Relaxed structures from a DFT study of the step Ge2H6(g) → GeH3* + GeH3* (at the two atoms of one dimer (bare Si and bare Si)) on otherwise H-covered Si0.25Ge0.75(001)-2×1

They can include metastable forms, forms that only their symmetry keeps from distorting, and reference structures, such as a clean host or a free molecule. Many lattices were held, and may come from another functional. Learned potentials proposed many of the starting structures, and made any amorphous part.

A slab (85 Ge, 52 H and 29 Si atoms), relaxed in r2SCAN+rVV10 with the first 64 atoms held:
166
Lattice="15.8444 0 0 0 15.8444 0 0 0 22" pbc="T T F"
H 1.981 0.81 4.75
H 5.942 0.81 4.75
H 9.903 0.81 4.75
H 13.864 0.81 4.75
H 1.981 3.152 4.75
H 5.942 3.152 4.75
H 9.903 3.152 4.75
H 13.864 3.152 4.75
H 1.981 4.771 4.75
H 5.942 4.809 4.782
H 9.903 4.771 4.75
H 13.864 4.771 4.75
H 1.981 7.113 4.75
H 5.942 7.075 4.782
H 9.903 7.113 4.75
H 13.864 7.113 4.75
H 1.981 8.732 4.75
H 5.942 8.732 4.75
H 9.903 8.732 4.75
H 13.864 8.77 4.782
H 13.864 11.036 4.782
H 1.981 11.074 4.75
H 5.942 11.074 4.75
H 9.903 11.074 4.75
H 1.981 12.731 4.782
H 5.942 12.731 4.782
H 9.903 12.693 4.75
H 13.864 12.693 4.75
H 1.981 14.997 4.782
H 5.942 14.997 4.782
H 9.903 15.035 4.75
H 13.864 15.035 4.75
Ge 1.981 1.981 5.75
Ge 5.942 1.981 5.75
Ge 9.903 1.981 5.75
Ge 13.864 1.981 5.75
Ge 1.981 5.942 5.75
Si 5.942 5.942 5.75
Ge 9.903 5.942 5.75
Ge 13.864 5.942 5.75
Ge 1.981 9.903 5.75
Ge 5.942 9.903 5.75
Ge 9.903 9.903 5.75
Si 13.864 9.903 5.75
Si 1.981 13.864 5.75
Si 5.942 13.864 5.75
Ge 9.903 13.864 5.75
Ge 13.864 13.864 5.75
Ge 0 1.981 7.151
Ge 3.961 1.981 7.151
Si 7.922 1.981 7.151
Ge 11.883 1.981 7.151
Ge 0 5.942 7.151
Si 3.961 5.942 7.151
Ge 7.922 5.942 7.151
Ge 11.883 5.942 7.151
Ge 0 9.903 7.151
Ge 3.961 9.903 7.151
Ge 7.922 9.903 7.151
Si 11.883 9.903 7.151
Ge 0 13.864 7.151
Ge 3.961 13.864 7.151
Si 7.922 13.864 7.151
Ge 11.883 13.864 7.151
Si 7.888 0 8.471
Si 15.811 0.004 8.549
Ge 7.883 3.934 8.542
Ge 3.997 3.992 8.537
Ge 3.964 7.895 8.548
Ge 11.921 7.948 8.541
Ge 7.898 11.909 8.542
Si 11.917 11.856 8.492
Si 15.841 11.879 8.53
Ge 3.956 0.001 8.572
Ge 11.939 0 8.581
Ge 11.921 3.962 8.572
Ge 15.804 3.961 8.566
Ge 0.005 7.924 8.576
Ge 7.894 7.922 8.567
Ge 3.951 11.879 8.576
Si 1.932 15.831 9.834
Ge 9.854 15.811 9.841
Ge 1.985 3.976 9.879
Ge 9.892 3.955 9.884
Si 1.992 7.956 9.887
Ge 9.913 7.955 9.9
Si 1.934 11.855 9.854
Ge 9.947 11.884 9.857
Ge 13.868 11.886 9.948
Si 13.908 0.029 10.008
Ge 5.932 7.914 10.043
Ge 13.874 7.92 10.043
Ge 5.937 11.891 10.044
Ge 5.976 15.841 10.002
Ge 13.865 3.932 10.087
Ge 5.941 3.962 10.059
Ge 1.979 1.941 11.2
Ge 9.878 1.954 11.231
Ge 1.973 5.99 11.235
Si 1.981 9.912 11.169
Si 9.913 9.927 11.214
Ge 1.984 13.852 11.17
Si 9.876 13.854 11.196
Ge 9.918 5.947 11.252
Ge 13.862 13.89 11.412
Si 13.865 1.927 11.453
Ge 5.915 1.965 11.507
Ge 5.959 5.948 11.528
Ge 13.901 5.946 11.533
Ge 5.953 9.898 11.493
Ge 13.867 9.927 11.469
Ge 5.96 13.875 11.511
Ge 0.074 1.976 12.743
Si 3.816 1.95 12.738
Ge 11.8 1.956 12.743
Ge 0.149 9.876 12.727
Ge 3.816 9.913 12.727
Ge 0.103 13.856 12.745
Si 3.835 13.879 12.71
Si 8.082 13.852 12.722
Ge 11.745 13.87 12.696
Ge 8.02 1.942 12.822
Ge 3.849 5.942 12.809
Si 0.139 5.977 12.779
Ge 8.061 5.971 12.836
Ge 11.791 5.972 12.819
Ge 8.081 9.922 12.76
Ge 11.749 9.894 12.75
Ge 3.212 3.903 14.004
Ge 11.188 3.942 14.045
Ge 0.714 3.984 13.994
Si 0.723 7.908 13.984
Ge 3.167 7.943 14.043
Si 11.129 7.946 14.024
Si 8.726 7.964 14.027
Ge 0.753 11.873 14.013
Ge 3.243 11.933 13.982
Si 8.661 11.929 13.963
Ge 11.108 11.901 14
Ge 0.737 15.842 14.023
Ge 3.236 15.829 13.979
Si 8.664 15.772 13.977
Ge 11.114 15.825 14.013
Ge 8.688 3.944 14.084
H 0.169 3.967 15.441
H 0.178 7.952 15.371
H 3.82 11.924 15.416
H 8.113 11.944 15.35
H 11.664 11.942 15.441
H 8.135 15.713 15.371
H 3.801 15.808 15.418
H 3.743 3.869 15.456
H 8.172 3.941 15.543
H 11.747 3.893 15.487
H 3.694 8.01 15.494
H 0.203 11.852 15.459
H 0.209 15.83 15.477
H 11.662 15.79 15.458
H 13.527 7.897 16.191
Ge 7.858 8.038 16.232
Ge 11.999 7.979 16.232
H 6.334 8.177 16.175
H 8.196 6.76 17.002
H 11.472 6.787 17.035
H 8.421 9.232 17.006
H 11.601 9.263 16.962

A slab (85 Ge, 52 H and 29 Si atoms), relaxed in rev-vdW-DF2 with the first 64 atoms held:
166
Lattice="15.8444 0 0 0 15.8444 0 0 0 22" pbc="T T F"
H 1.981 0.81 4.75
H 5.942 0.81 4.75
H 9.903 0.81 4.75
H 13.864 0.81 4.75
H 1.981 3.152 4.75
H 5.942 3.152 4.75
H 9.903 3.152 4.75
H 13.864 3.152 4.75
H 1.981 4.771 4.75
H 5.942 4.809 4.782
H 9.903 4.771 4.75
H 13.864 4.771 4.75
H 1.981 7.113 4.75
H 5.942 7.075 4.782
H 9.903 7.113 4.75
H 13.864 7.113 4.75
H 1.981 8.732 4.75
H 5.942 8.732 4.75
H 9.903 8.732 4.75
H 13.864 8.77 4.782
H 13.864 11.036 4.782
H 1.981 11.074 4.75
H 5.942 11.074 4.75
H 9.903 11.074 4.75
H 1.981 12.731 4.782
H 5.942 12.731 4.782
H 9.903 12.693 4.75
H 13.864 12.693 4.75
H 1.981 14.997 4.782
H 5.942 14.997 4.782
H 9.903 15.035 4.75
H 13.864 15.035 4.75
Ge 1.981 1.981 5.75
Ge 5.942 1.981 5.75
Ge 9.903 1.981 5.75
Ge 13.864 1.981 5.75
Ge 1.981 5.942 5.75
Si 5.942 5.942 5.75
Ge 9.903 5.942 5.75
Ge 13.864 5.942 5.75
Ge 1.981 9.903 5.75
Ge 5.942 9.903 5.75
Ge 9.903 9.903 5.75
Si 13.864 9.903 5.75
Si 1.981 13.864 5.75
Si 5.942 13.864 5.75
Ge 9.903 13.864 5.75
Ge 13.864 13.864 5.75
Ge 0 1.981 7.151
Ge 3.961 1.981 7.151
Si 7.922 1.981 7.151
Ge 11.883 1.981 7.151
Ge 0 5.942 7.151
Si 3.961 5.942 7.151
Ge 7.922 5.942 7.151
Ge 11.883 5.942 7.151
Ge 0 9.903 7.151
Ge 3.961 9.903 7.151
Ge 7.922 9.903 7.151
Si 11.883 9.903 7.151
Ge 0 13.864 7.151
Ge 3.961 13.864 7.151
Si 7.922 13.864 7.151
Ge 11.883 13.864 7.151
Si 7.891 0 8.483
Si 11.918 11.849 8.511
Ge 3.95 0.001 8.613
Ge 11.942 0 8.625
Si 15.813 0.004 8.581
Ge 7.881 3.929 8.576
Ge 3.996 3.999 8.57
Ge 11.921 3.962 8.613
Ge 15.804 3.961 8.608
Ge 0.014 7.924 8.618
Ge 3.957 7.888 8.582
Ge 7.898 7.921 8.608
Ge 11.921 7.953 8.574
Si 0.007 11.878 8.558
Ge 3.941 11.878 8.616
Ge 7.903 11.916 8.577
Si 1.924 11.848 9.922
Ge 9.962 11.886 9.922
Si 1.921 15.825 9.897
Ge 9.841 15.808 9.907
Ge 1.987 3.979 9.957
Ge 9.888 3.954 9.96
Si 1.996 7.962 9.963
Ge 9.917 7.961 9.981
Ge 13.87 11.884 9.984
Si 13.921 0.034 10.057
Ge 5.938 3.963 10.127
Ge 5.928 7.911 10.104
Ge 13.876 7.918 10.107
Ge 5.937 11.896 10.106
Ge 5.989 15.839 10.051
Ge 13.865 3.926 10.164
Ge 1.973 1.928 11.301
Ge 9.868 1.949 11.345
Ge 1.976 6 11.347
Si 1.983 9.915 11.26
Si 9.915 9.937 11.315
Ge 1.982 13.847 11.265
Si 9.87 13.853 11.292
Ge 9.925 5.947 11.368
Si 13.864 1.91 11.534
Ge 13.863 13.893 11.479
Ge 5.91 1.958 11.599
Ge 5.965 5.95 11.629
Ge 13.91 5.948 11.636
Ge 5.957 9.898 11.582
Ge 13.866 9.936 11.556
Ge 5.968 13.88 11.605
Ge 0.151 9.869 12.844
Ge 3.818 9.915 12.846
Si 8.087 13.849 12.839
Si 3.842 13.884 12.821
Ge 11.748 13.87 12.805
Si 3.815 1.94 12.856
Ge 11.814 1.947 12.866
Ge 0.054 1.971 12.867
Si 0.139 5.985 12.909
Ge 8.083 9.927 12.885
Ge 11.75 9.89 12.876
Ge 0.09 13.853 12.871
Ge 8.004 1.935 12.969
Ge 3.859 5.941 12.953
Ge 8.061 5.976 12.984
Ge 11.806 5.978 12.966
Si 0.705 7.905 14.138
Ge 3.263 11.945 14.134
Si 8.647 11.94 14.111
Ge 3.25 15.823 14.131
Si 8.651 15.754 14.13
Ge 3.215 3.884 14.16
Ge 11.217 3.934 14.22
Ge 0.688 3.987 14.15
Ge 3.164 7.95 14.213
Si 8.723 7.976 14.189
Si 11.13 7.953 14.187
Ge 0.745 11.867 14.176
Ge 11.111 11.904 14.156
Ge 0.722 15.839 14.191
Ge 11.118 15.817 14.175
Ge 8.685 3.939 14.269
H 0.124 7.958 15.524
H 8.069 11.962 15.501
H 8.099 15.671 15.528
H 3.77 3.832 15.626
H 0.115 3.973 15.611
H 0.168 11.839 15.635
H 3.879 11.941 15.576
H 11.691 11.958 15.612
H 3.854 15.797 15.577
H 11.69 15.77 15.634
H 8.152 3.94 15.746
H 11.806 3.869 15.674
H 3.71 8.04 15.68
H 0.174 15.824 15.662
H 13.57 7.941 16.335
H 6.267 8.18 16.299
Ge 12.03 8.005 16.398
Ge 7.802 8.058 16.391
H 11.623 9.295 17.137
H 8.143 6.776 17.177
H 11.525 6.796 17.211
H 8.342 9.271 17.176

A slab (85 Ge, 52 H and 29 Si atoms), relaxed in PBEsol with the first 64 atoms held:
166
Lattice="15.8444 0 0 0 15.8444 0 0 0 22" pbc="T T F"
H 1.981 0.81 4.75
H 5.942 0.81 4.75
H 9.903 0.81 4.75
H 13.864 0.81 4.75
H 1.981 3.152 4.75
H 5.942 3.152 4.75
H 9.903 3.152 4.75
H 13.864 3.152 4.75
H 1.981 4.771 4.75
H 5.942 4.809 4.782
H 9.903 4.771 4.75
H 13.864 4.771 4.75
H 1.981 7.113 4.75
H 5.942 7.075 4.782
H 9.903 7.113 4.75
H 13.864 7.113 4.75
H 1.981 8.732 4.75
H 5.942 8.732 4.75
H 9.903 8.732 4.75
H 13.864 8.77 4.782
H 13.864 11.036 4.782
H 1.981 11.074 4.75
H 5.942 11.074 4.75
H 9.903 11.074 4.75
H 1.981 12.731 4.782
H 5.942 12.731 4.782
H 9.903 12.693 4.75
H 13.864 12.693 4.75
H 1.981 14.997 4.782
H 5.942 14.997 4.782
H 9.903 15.035 4.75
H 13.864 15.035 4.75
Ge 1.981 1.981 5.75
Ge 5.942 1.981 5.75
Ge 9.903 1.981 5.75
Ge 13.864 1.981 5.75
Ge 1.981 5.942 5.75
Si 5.942 5.942 5.75
Ge 9.903 5.942 5.75
Ge 13.864 5.942 5.75
Ge 1.981 9.903 5.75
Ge 5.942 9.903 5.75
Ge 9.903 9.903 5.75
Si 13.864 9.903 5.75
Si 1.981 13.864 5.75
Si 5.942 13.864 5.75
Ge 9.903 13.864 5.75
Ge 13.864 13.864 5.75
Ge 0 1.981 7.151
Ge 3.961 1.981 7.151
Si 7.922 1.981 7.151
Ge 11.883 1.981 7.151
Ge 0 5.942 7.151
Si 3.961 5.942 7.151
Ge 7.922 5.942 7.151
Ge 11.883 5.942 7.151
Ge 0 9.903 7.151
Ge 3.961 9.903 7.151
Ge 7.922 9.903 7.151
Si 11.883 9.903 7.151
Ge 0 13.864 7.151
Ge 3.961 13.864 7.151
Si 7.922 13.864 7.151
Ge 11.883 13.864 7.151
Si 7.886 0 8.469
Ge 3.999 3.995 8.545
Ge 11.923 7.95 8.549
Si 11.919 11.853 8.495
Si 15.842 11.879 8.535
Ge 3.955 0.001 8.582
Ge 11.941 0 8.593
Si 15.809 0.004 8.554
Ge 7.881 3.932 8.552
Ge 11.923 3.962 8.585
Ge 15.8 3.961 8.579
Ge 0.007 7.923 8.588
Ge 3.963 7.892 8.557
Ge 7.895 7.922 8.578
Ge 3.947 11.879 8.587
Ge 7.899 11.912 8.552
Si 1.926 15.828 9.845
Ge 1.985 3.976 9.898
Ge 9.891 3.956 9.906
Si 1.994 7.958 9.905
Ge 9.915 7.957 9.921
Si 1.928 11.852 9.869
Ge 9.953 11.884 9.874
Ge 9.848 15.808 9.854
Si 13.913 0.031 10.019
Ge 13.868 11.886 9.956
Ge 5.98 15.84 10.012
Ge 13.864 3.929 10.113
Ge 5.939 3.963 10.079
Ge 5.93 7.912 10.06
Ge 13.875 7.918 10.063
Ge 5.937 11.894 10.061
Ge 1.976 1.934 11.223
Si 1.981 9.913 11.19
Si 9.912 9.929 11.243
Ge 1.983 13.85 11.191
Si 9.871 13.854 11.221
Ge 9.874 1.949 11.261
Ge 9.921 5.95 11.288
Ge 1.973 5.993 11.263
Ge 13.863 13.892 11.427
Si 13.864 1.919 11.475
Ge 5.911 1.961 11.53
Ge 5.954 9.899 11.516
Ge 13.867 9.93 11.492
Ge 5.961 13.878 11.534
Ge 5.96 5.949 11.557
Ge 13.904 5.946 11.565
Si 3.835 13.882 12.733
Si 8.081 13.851 12.748
Ge 11.744 13.871 12.72
Si 3.813 1.946 12.765
Ge 11.803 1.95 12.774
Ge 0.069 1.973 12.772
Ge 3.848 5.941 12.845
Si 0.142 5.98 12.813
Ge 0.151 9.873 12.754
Ge 3.813 9.915 12.753
Ge 8.08 9.923 12.793
Ge 11.748 9.889 12.782
Ge 0.101 13.854 12.775
Ge 8.014 1.939 12.859
Ge 8.062 5.975 12.878
Ge 11.795 5.973 12.865
Ge 3.207 3.895 14.038
Ge 0.71 3.985 14.029
Si 0.722 7.908 14.019
Ge 0.756 11.87 14.049
Ge 3.245 11.939 14.013
Si 8.662 11.934 13.991
Ge 11.103 11.901 14.031
Ge 3.234 15.827 14.01
Si 8.663 15.765 14.007
Ge 8.689 3.941 14.127
Ge 11.189 3.935 14.087
Ge 3.164 7.946 14.083
Si 11.123 7.949 14.07
Si 8.725 7.97 14.073
Ge 0.737 15.84 14.061
Ge 11.108 15.82 14.051
H 0.155 7.957 15.414
H 8.111 11.951 15.393
H 8.13 15.697 15.415
H 3.74 3.856 15.504
H 11.749 3.88 15.544
H 0.163 3.967 15.49
H 3.707 8.023 15.544
H 0.205 11.848 15.509
H 3.829 11.932 15.459
H 11.658 11.945 15.489
H 0.209 15.827 15.53
H 3.807 15.803 15.461
H 11.658 15.78 15.511
H 8.175 3.941 15.602
H 13.53 7.938 16.232
H 6.309 8.156 16.213
Ge 7.843 8.04 16.277
Ge 11.994 8.006 16.278
H 11.584 9.3 17
H 8.2 6.761 17.051
H 11.477 6.809 17.092
H 8.39 9.249 17.053
